Relaxed structures: amorphous Ge45Te35Se20

A learned potential made each cell by melting and quenching, and DFT then relaxed it at 0 K.

A cell of the glass, with its volume free (45 Ge, 20 Se and 35 Te atoms), relaxed in r2SCAN+rVV10:
100
Lattice="14.2371 0 0 0 14.2371 0 0 0 14.2371" pbc="T T T"
Ge 9.667 11.201 0.037
Ge 2.375 0.018 0.243
Ge 9.199 0.623 0.419
Se 10.42 2.671 0.474
Te 14.197 0.969 0.828
Se 9.07 6.268 0.812
Ge 1.209 6.621 0.913
Ge 8.477 4.066 1.08
Ge 3.592 5.872 1.14
Ge 2.343 10.955 1.126
Se 10.68 13.127 1.209
Te 7.501 10.491 1.383
Se 3.19 3.538 1.723
Ge 12.972 9.351 1.719
Se 7.376 0.593 2.082
Ge 12.151 5.37 2.107
Te 3.756 13.076 2.089
Te 14.215 11.68 2.431
Te 5.817 6.329 2.458
Ge 11.962 1.348 2.966
Ge 8.537 8.553 3.08
Ge 7.906 2.755 3.171
Te 14.165 7.099 3.183
Se 13.308 3.461 3.397
Te 4.437 9.923 3.356
Te 10.931 9.889 3.436
Ge 1.196 0.022 3.895
Ge 8.578 13.365 3.921
Ge 3.622 3.827 4.045
Te 10.375 5.706 4.219
Ge 1.873 9.929 4.636
Ge 6.044 3.53 4.678
Te 9.694 1.714 4.767
Ge 4.968 7.368 4.813
Se 12.995 14.12 4.825
Se 2.982 5.865 5.04
Ge 11.883 7.839 5.088
Se 8.049 10.061 5.173
Te 6.245 13.464 5.246
Te 2.022 2.301 5.478
Ge 12.068 3.985 5.554
Ge 5.701 10.867 5.589
Te 2.551 12.446 5.708
Te 7.008 5.629 5.979
Te 13.484 10.472 6.204
Te 13.815 5.955 6.576
Se 2.66 8.582 6.721
Ge 13.059 1.51 6.751
Te 6.046 2.303 7.07
Ge 7.901 8.668 7.253
Ge 10.976 11.05 7.405
Ge 3.728 0.865 7.504
Te 10.637 8.344 7.474
Ge 0.83 11.951 7.636
Ge 5.095 4.762 7.802
Se 10.963 0.494 7.894
Ge 4.075 10.523 7.908
Te 9.97 4.464 7.966
Ge 0.657 8.408 8.166
Ge 1.714 4.366 8.277
Se 0.319 14.174 8.477
Te 8.177 11.025 8.606
Ge 12.349 5.428 8.72
Te 5.258 13.136 8.938
Te 5.177 8.475 9.465
Ge 12.372 13.563 9.463
Te 13.702 3.264 9.57
Se 12.087 11.255 9.643
Te 3.416 2.546 9.665
Se 1.901 6.448 9.819
Te 1.746 10.729 9.836
Ge 10.762 2.494 9.911
Ge 8.975 6.461 9.925
Te 6.499 5.266 10.179
Te 8.101 1.235 10.362
Te 12.319 7.261 10.632
Ge 6.967 9.997 10.671
Ge 3.456 12.727 10.756
Ge 2.12 0.742 11.195
Ge 7.796 3.543 11.659
Te 12.117 0.369 11.829
Te 10.064 4.819 11.837
Ge 0.344 6.48 11.795
Ge 3.327 8.372 11.762
Ge 5.371 11.526 11.906
Se 8.201 8.465 12.016
Se 9.359 12.028 12.021
Ge 14.235 2.016 12.111
Ge 8.156 13.977 12.564
Te 4.359 6.052 12.876
Se 3.434 1.569 13.059
Se 1.662 12.322 13.198
Se 6.061 13.302 13.4
Te 0.779 8.618 13.511
Se 4.623 9.814 13.455
Te 0.269 4.549 13.743
Te 11.544 9.524 13.662
Te 6.509 3.081 13.864
Ge 6.586 8.057 13.972
Ge 13.386 12.688 14.157

A cell of the glass, with its volume free (45 Ge, 20 Se and 35 Te atoms), relaxed in r2SCAN+rVV10:
100
Lattice="14.4173 0 0 0 14.4173 0 0 0 14.4173" pbc="T T T"
Ge 1.35 14.257 0.29
Te 2.12 4.732 0.694
Ge 13.807 6.541 0.692
Ge 5.989 2.194 0.764
Ge 3.4 7.001 0.891
Te 12.015 4.502 1.099
Ge 0.951 11.114 1.083
Te 3.661 12.022 1.14
Ge 9.541 2.2 1.346
Te 9.441 7.888 1.307
Te 7.471 0.284 1.864
Ge 6.966 7.213 1.918
Te 9.898 11.723 1.986
Se 14.358 13.2 2.175
Te 2.743 1.152 2.306
Ge 5.396 3.583 2.767
Se 7.311 5.052 2.899
Te 13.002 8.063 2.857
Ge 3.221 4.668 3.064
Ge 10.964 6.279 3.169
Se 3.691 7 3.286
Te 1.693 9.783 3.321
Te 6.438 9.148 3.548
Ge 9.145 9.595 3.451
Ge 0.506 2.229 3.657
Ge 3.618 11.618 3.833
Ge 1.769 13.539 3.832
Se 9.841 2.529 3.966
Ge 10.272 12.925 4.24
Ge 11.564 0.734 4.283
Ge 7.944 0.939 4.517
Se 1.912 3.971 4.863
Ge 0.246 6.947 4.853
Te 5.645 2.297 4.954
Se 12.084 11.576 5.27
Se 0.664 0.457 5.496
Te 12.993 4.876 5.452
Se 10.394 8.043 5.505
Te 8.228 11.94 5.637
Ge 8.036 6.89 5.796
Ge 0.86 10.765 5.767
Se 13.795 8.789 6.609
Te 5.081 5.588 6.784
Ge 11.284 6.204 6.836
Te 3.144 9.308 6.751
Te 10.988 0.648 6.963
Te 9.209 4.642 7.189
Ge 12.105 12.739 7.317
Te 3.213 14.368 7.687
Te 7.766 8.721 7.807
Ge 8.713 13.421 7.775
Te 7.063 1.461 8.118
Ge 1.208 8.184 8.051
Se 1.486 5.825 8.274
Te 0.047 12.555 8.361
Ge 5.681 3.706 8.51
Ge 1.782 2.066 8.622
Te 12.804 2.942 8.693
Ge 5.982 7.145 8.749
Se 12.218 6.839 9.08
Ge 11.285 9.555 9.081
Se 10.511 12.041 9.082
Ge 5.174 14.402 9.323
Te 6.289 11.975 9.358
Ge 13.906 5.161 9.498
Ge 3.421 10.636 9.537
Ge 9.611 5.087 9.919
Ge 13.506 10.686 9.97
Te 3.68 3.387 10.241
Se 1.037 9.195 10.248
Te 6.885 5.174 10.368
Ge 12.928 0.884 10.503
Te 9.79 2.357 10.565
Te 4.586 8.334 10.724
Se 1.002 0.943 10.777
Ge 7.192 9.467 11.045
Ge 5.25 1.516 11.372
Ge 10.748 9.148 11.559
Ge 11.099 13.216 11.819
Ge 7.653 1.924 11.907
Te 8.762 7.48 11.999
Te 3.284 12.224 12.042
Ge 5.956 12.403 11.991
Te 0.074 5.1 12.066
Te 13.776 12.179 12.181
Ge 1.605 2.748 12.44
Ge 12.437 2.067 12.715
Te 8.014 13.888 12.74
Ge 11.768 4.523 12.78
Te 12.803 8.205 12.925
Se 10.298 11.046 13.027
Se 6.794 10.557 13.247
Se 4.352 1.249 13.606
Ge 4.065 9.959 13.618
Te 7.662 3.691 13.83
Se 0.038 2.028 14.231
Se 1.949 8.478 14.209
Ge 12.608 10.649 14.192
Te 11.183 0.334 14.314
Se 5.605 7.167 14.339

A cell of the glass, with its volume free (45 Ge, 20 Se and 35 Te atoms), relaxed in r2SCAN+rVV10:
100
Lattice="14.2706 0 0 0 14.2706 0 0 0 14.2706" pbc="T T T"
Te 5.731 10.878 0.099
Ge 0.32 11.212 0.074
Te 9.572 12.759 0.069
Se 4.292 0.622 0.208
Ge 3.668 8.867 0.488
Ge 11.51 8.898 0.463
Ge 6.884 3.898 0.929
Ge 13.466 1.067 0.989
Se 2.809 4.165 1.088
Se 2.05 12.392 1.266
Ge 6.585 0.003 1.677
Te 9.531 7.886 1.818
Te 5.732 6.376 2.01
Te 13.434 9.741 1.97
Te 13.232 5.49 2.052
Se 11.358 1.66 2.181
Ge 10.901 4.081 2.272
Ge 9.855 12.121 2.626
Ge 1.041 4.118 2.661
Se 0.838 1.743 2.765
Te 2.937 9.215 3.048
Te 5.815 2.211 3.11
Te 8.188 3.673 3.289
Ge 5.706 10.018 3.264
Ge 8.623 10.015 3.28
Se 8.577 13.927 3.655
Se 11.972 12.837 3.794
Te 4.881 12.526 4.203
Ge 4.164 7.032 4.277
Se 2.008 5.606 4.486
Ge 12.561 1.085 4.636
Te 1.165 12.289 4.733
Ge 11.026 4.148 4.834
Te 2.916 1.959 5.299
Te 10.124 9.587 5.445
Ge 7.205 12.825 5.362
Te 6.547 8.707 5.54
Te 13.978 8.434 5.551
Se 10.026 6.052 5.923
Ge 11.517 11.71 5.888
Te 13.476 3.867 6.024
Te 10.305 1.934 6.076
Te 5.901 4.619 6.136
Ge 1.457 0.011 6.445
Ge 13.846 10.942 6.377
Ge 3.539 11.536 6.639
Ge 1.94 4.351 6.657
Ge 5.006 2.238 6.964
Ge 7.563 10.811 6.979
Te 7.056 0.568 7.129
Te 3.753 8.118 7.113
Se 13.512 0.096 7.248
Ge 12.355 6.41 7.439
Ge 1.252 8.317 7.721
Ge 8.842 4.712 7.781
Te 10.391 13.05 7.795
Se 3 13.546 8.033
Ge 12.401 2.365 8.123
Ge 4.205 5.147 8.16
Se 5.516 11.352 8.377
Se 0.531 6.213 8.684
Te 7.842 7.167 8.77
Te 0.656 10.681 8.786
Te 11.385 8.677 8.879
Ge 9.169 11.009 9.056
Se 4.384 2.757 9.163
Ge 5.768 13.69 9.418
Te 11.125 4.76 9.513
Te 0.627 2.901 9.87
Ge 5.758 6.134 9.996
Se 7.994 2.741 10.344
Ge 9.896 7.152 10.727
Ge 13.37 8.921 10.738
Ge 13.874 5.251 10.844
Te 8.031 12.902 10.755
Te 11.209 0.776 10.876
Te 3.622 12.341 11.328
Te 12.09 11.293 11.404
Ge 6.794 4.464 11.469
Ge 6 10.869 11.458
Ge 13.551 1.561 11.644
Ge 10.041 3.079 11.692
Te 5.125 7.868 11.855
Se 8.727 9.345 12.031
Se 0.64 13.953 12.012
Se 1.704 5.728 12.233
Ge 5.882 1.138 12.53
Se 4.992 3.509 12.711
Te 1.717 9.428 12.917
Te 12.399 7.154 12.953
Ge 1.872 3.334 13.13
Te 8.491 5.574 13.183
Ge 10.415 10.517 13.263
Ge 13.09 13.018 13.393
Se 13.5 3.036 13.61
Ge 7.329 8.01 13.795
Ge 3.772 12.658 13.888
Ge 0.71 7.088 14.142
Te 8.089 1.551 14.16
Ge 4.008 6.373 14.207

A cell of the glass, with its volume free (45 Ge, 20 Se and 35 Te atoms), relaxed in r2SCAN+rVV10:
100
Lattice="14.3231 0 0 0 14.3231 0 0 0 14.3231" pbc="T T T"
Ge 11.316 12.522 0.091
Te 9.04 3.593 0.194
Ge 8.106 13.982 0.271
Ge 4.728 2.313 0.542
Te 11.562 6.958 0.645
Se 4.167 14.06 0.726
Te 14.185 10.821 0.774
Te 4.175 5.439 0.879
Se 0.392 4.577 1.026
Te 13.446 0.431 1.145
Ge 1.061 2.266 1.179
Ge 5.203 7.887 1.304
Te 8.874 11.636 1.323
Te 3.573 9.952 1.735
Ge 11.146 4.536 1.811
Ge 8.669 1.605 1.886
Ge 7.106 4.872 2.19
Te 7.674 7.99 2.207
Se 6.431 2.299 2.527
Se 0.588 8.001 3.2
Te 11.151 9.404 3.17
Ge 3.337 4.824 3.294
Ge 4.742 14.214 3.316
Te 2.497 2.302 3.401
Se 9.338 5.046 3.613
Se 2.794 12.887 4.096
Ge 9.648 2.666 4.175
Te 6.526 11.995 4.238
Te 10.133 13.389 4.335
Ge 12.834 7.83 4.449
Ge 4.031 10.767 4.411
Ge 1.681 6.323 4.491
Ge 12.332 5.373 4.616
Ge 5.156 7.696 4.618
Te 14.055 12.099 4.589
Te 5.557 4.99 4.738
Se 12.024 2.395 4.936
Ge 11.564 11.303 4.877
Se 0.162 4.947 5.693
Ge 1.318 9.954 5.784
Ge 11.878 0.184 5.994
Te 5.184 1.221 6.133
Te 7.295 8.464 6.136
Se 8.392 2.724 6.284
Ge 8.02 5.34 6.302
Te 3.079 7.465 6.404
Ge 6.877 13.501 6.405
Te 0.989 0.961 6.699
Te 10.652 6.232 6.895
Te 13.372 8.809 6.951
Ge 3.211 13.636 7.032
Ge 13.733 13.108 7.108
Ge 4.53 10.144 7.347
Te 11.177 10.558 7.363
Ge 10.68 3.187 7.471
Te 2.929 3.715 7.746
Ge 8.964 13.211 7.929
Se 10.759 0.651 8.124
Te 2.062 11.069 8.184
Se 6.069 11.953 8.152
Ge 6.878 7.768 8.64
Ge 5.019 2.182 8.734
Te 6.738 5.142 8.8
Te 13.387 3.933 8.938
Ge 1.17 2.204 9.184
Ge 3.744 5.879 9.206
Te 1.102 6.848 9.42
Se 4.977 8.919 9.5
Ge 10.442 6.225 9.574
Te 3.477 0.182 9.726
Te 7.738 0.364 9.853
Te 9.503 3.655 10.061
Te 8.948 8.317 10.132
Ge 5.633 13.023 10.439
Ge 11.988 2.614 10.684
Ge 2.043 9.31 10.798
Te 12.886 0.062 10.891
Se 12.186 6.959 11.051
Ge 9.542 12.691 11.082
Se 14.204 10.68 11.199
Se 3.664 4.749 11.528
Ge 1.635 5.904 11.776
Se 7.649 11.217 11.796
Te 3.422 11.606 12.207
Se 11.166 10.795 12.59
Ge 10.766 5.743 12.712
Te 1.917 1.945 12.846
Se 6.116 2.17 12.858
Se 9.929 0.002 13.047
Se 12.312 3.496 12.951
Ge 0.298 4.157 12.988
Ge 0.933 11.921 13.021
Ge 0.056 14.319 13.046
Te 5.753 8.33 13.085
Ge 13.433 9.022 13.125
Ge 5.937 14.099 13.219
Te 1.785 7.927 13.369
Ge 9.013 10.104 13.43
Ge 8.41 7.645 13.867
Ge 5.309 10.972 14.1

A cell of the glass, with its volume free (45 Ge, 20 Se and 35 Te atoms), relaxed in r2SCAN+rVV10:
100
Lattice="14.399 0 0 0 14.399 0 0 0 14.399" pbc="T T T"
Ge 6.533 6.624 0.096
Ge 12.808 8.813 0.305
Te 5.638 1.276 0.356
Ge 13.594 1.873 0.402
Te 14.079 6.583 0.593
Se 5.537 11.238 0.73
Ge 9.833 0.764 0.976
Ge 3.021 1.624 1.005
Ge 8.597 9.264 1.016
Te 12.309 14.039 1.145
Te 2.349 13.418 1.202
Ge 2.168 7.609 1.294
Ge 7.417 12.515 1.29
Te 6.568 4.372 1.809
Te 11.038 5.525 1.85
Se 9.367 11.316 2.026
Se 5.215 8.118 2.309
Ge 6.659 0.144 2.485
Te 2.674 5.205 2.546
Te 12.335 9.771 2.664
Te 13.723 3.008 2.793
Ge 8.629 5.471 2.916
Se 8.843 0.949 3.14
Ge 1.68 1.817 3.323
Ge 11.166 7.583 3.517
Te 8.501 8.101 3.46
Te 1.621 9.179 3.507
Ge 5.103 6.027 3.584
Ge 12.484 0.449 3.932
Ge 4.334 9.798 4.045
Se 5.115 0.691 4.24
Te 0.591 13.753 4.256
Ge 0.94 5.143 4.675
Se 8.709 4.292 4.981
Te 11.383 12.354 5.029
Te 7.334 11.987 5.09
Ge 2.049 7.361 5.42
Te 2.352 2.985 5.597
Ge 13.932 11.4 5.577
Ge 6.327 4.319 5.803
Te 12.017 7.141 5.908
Se 4.383 8.001 5.919
Ge 5.309 13.38 5.944
Te 3.132 11.985 6.237
Ge 11.179 4.578 6.379
Te 12.911 1.724 6.65
Se 9.308 1.281 6.733
Ge 0.928 0.447 6.82
Se 9.405 9.24 6.891
Ge 11.813 13.645 7.314
Te 0.875 8.589 7.442
Ge 8.133 11.179 7.413
Ge 7.238 2.381 7.46
Te 6.999 6.328 7.635
Ge 3.521 9.557 7.854
Te 13.603 4.837 8.019
Te 14.048 12.492 8.061
Ge 9.44 5.247 8.244
Te 5.834 0.141 8.265
Se 3.9 3.927 8.363
Ge 9.886 12.546 8.638
Se 6.158 10.558 8.675
Ge 10.029 1.467 9.045
Ge 1.528 6.517 9.166
Ge 9.382 8.792 9.268
Ge 5.133 5.658 9.472
Se 8.395 3.311 9.573
Ge 3.13 14.235 9.585
Se 10.57 6.781 9.734
Ge 12.459 0.945 9.811
Se 3.802 7.591 9.851
Se 2.093 10.864 10.025
Ge 13.42 3.3 10.124
Te 11.182 10.63 10.087
Ge 3.451 2.361 10.184
Se 8.877 14.028 10.168
Ge 7.072 8.907 10.389
Te 14.324 7.507 11.142
Ge 4.388 10.613 11.072
Te 1.39 3.588 11.489
Se 5.35 2.524 11.638
Te 4.839 13.349 11.631
Ge 5.732 4.878 11.734
Te 0.857 13.784 11.727
Se 12.196 4.557 11.789
Ge 0.958 9.707 11.826
Se 7.772 10.703 12.049
Se 11.559 0.698 12.067
Te 8.07 5.733 12.332
Ge 10.256 11.082 12.683
Ge 11.848 2.729 13.236
Ge 2.776 12.692 13.16
Ge 1.338 1.52 13.393
Te 4.137 6.012 13.418
Te 13.613 10.975 13.412
Te 2.964 10.008 13.525
Te 10.405 8.346 13.61
Te 8.442 13.773 13.642
Ge 6.569 9.367 13.877
Te 9.53 3.157 14.33

A cell of the glass, with its volume free (45 Ge, 20 Se and 35 Te atoms), relaxed in r2SCAN+rVV10:
100
Lattice="14.3276 0 0 0 14.3276 0 0 0 14.3276" pbc="T T T"
Ge 9.09 7.941 0.305
Te 11.619 0.594 0.543
Te 6.933 9.439 0.656
Te 11.483 4.973 0.867
Se 3.647 7.765 0.898
Ge 2.484 5.602 1.261
Te 0.998 2.706 1.43
Te 12.296 10.024 1.435
Te 8.659 12.469 1.607
Ge 5.968 7.048 1.673
Se 0.612 13.182 1.833
Te 7.854 2.201 2.167
Te 0.189 6.933 2.166
Se 4.069 11.048 2.167
Ge 10.459 7.627 2.53
Ge 13.66 0.848 2.602
Ge 9.859 0.309 2.667
Ge 9.814 3.962 2.667
Ge 10.5 11.156 2.908
Ge 3.257 8.914 3.116
Ge 0.229 9.557 3.112
Te 4.622 0.478 3.188
Ge 6.678 10.311 3.245
Ge 2.65 2.296 3.375
Te 4.089 4.611 3.412
Ge 13.57 4.683 3.52
Te 8.516 5.903 3.7
Se 5.572 8.046 3.996
Se 9.351 9.355 4.014
Ge 1.324 12.993 4.073
Te 11.248 2.5 4.388
Ge 3.702 12.129 4.362
Se 11.375 12.898 4.356
Ge 2.643 6.362 4.913
Te 1.174 1.123 5.228
Te 12.001 6.422 5.153
Ge 13.529 12.226 5.271
Se 1.053 4.53 5.455
Te 7.604 13.894 5.472
Ge 5.207 0.561 5.798
Te 13.311 9.645 5.769
Te 2.827 9.99 6.04
Ge 10.7 4.347 6.223
Ge 6.684 5.854 6.534
Se 4.757 2.66 6.805
Ge 8.561 2.916 6.751
Te 7.006 10.261 6.849
Ge 14.031 5.973 7.028
Se 3.915 13.385 7.182
Te 4.223 6.574 7.325
Te 13.656 13.601 7.5
Ge 4.618 11.041 7.599
Te 12.81 3.585 7.774
Ge 7.407 7.842 7.928
Ge 0.658 10.827 7.932
Ge 8.496 13.644 7.925
Te 10.025 11.52 8.053
Te 10.042 7.797 8.191
Ge 3.053 1.672 8.475
Te 9.941 1.385 8.561
Te 7.453 4.34 8.801
Te 1.903 4.22 9.203
Ge 11.97 12.709 9.379
Te 2.095 8.708 9.454
Se 6.746 13.092 9.508
Ge 4.449 5.185 9.656
Ge 9.568 5.694 9.663
Ge 3.773 10.723 9.948
Ge 11.838 4.707 9.977
Se 13.062 6.731 10.009
Te 12.981 10.311 10
Te 2.093 12.779 10.072
Se 6.588 7.812 10.245
Te 4.974 1.935 10.448
Ge 8.063 11.036 10.447
Se 14.1 1.613 10.928
Ge 8.106 0.26 11.264
Ge 11.943 14.295 11.418
Ge 8.53 7 11.477
Ge 0.346 11.496 11.659
Ge 12.731 3.243 11.806
Ge 2.038 4.123 11.816
Ge 4.475 13.665 11.845
Ge 1.405 8 11.944
Te 5.285 10.756 12.043
Te 9.639 12.54 12.084
Te 3.516 6.314 12.175
Te 10.144 8.838 12.342
Ge 13.362 7.075 12.43
Se 8.998 2.713 12.48
Ge 3.616 2.328 12.653
Se 13.343 12.907 12.923
Se 14.293 4.734 12.99
Se 6.647 14.187 13.42
Te 1.61 10.117 13.479
Se 2.895 0.311 13.57
Se 7.819 6.1 13.558
Ge 11.11 2.842 13.689
Ge 7.134 2.128 13.96
Se 5.224 3.574 13.989
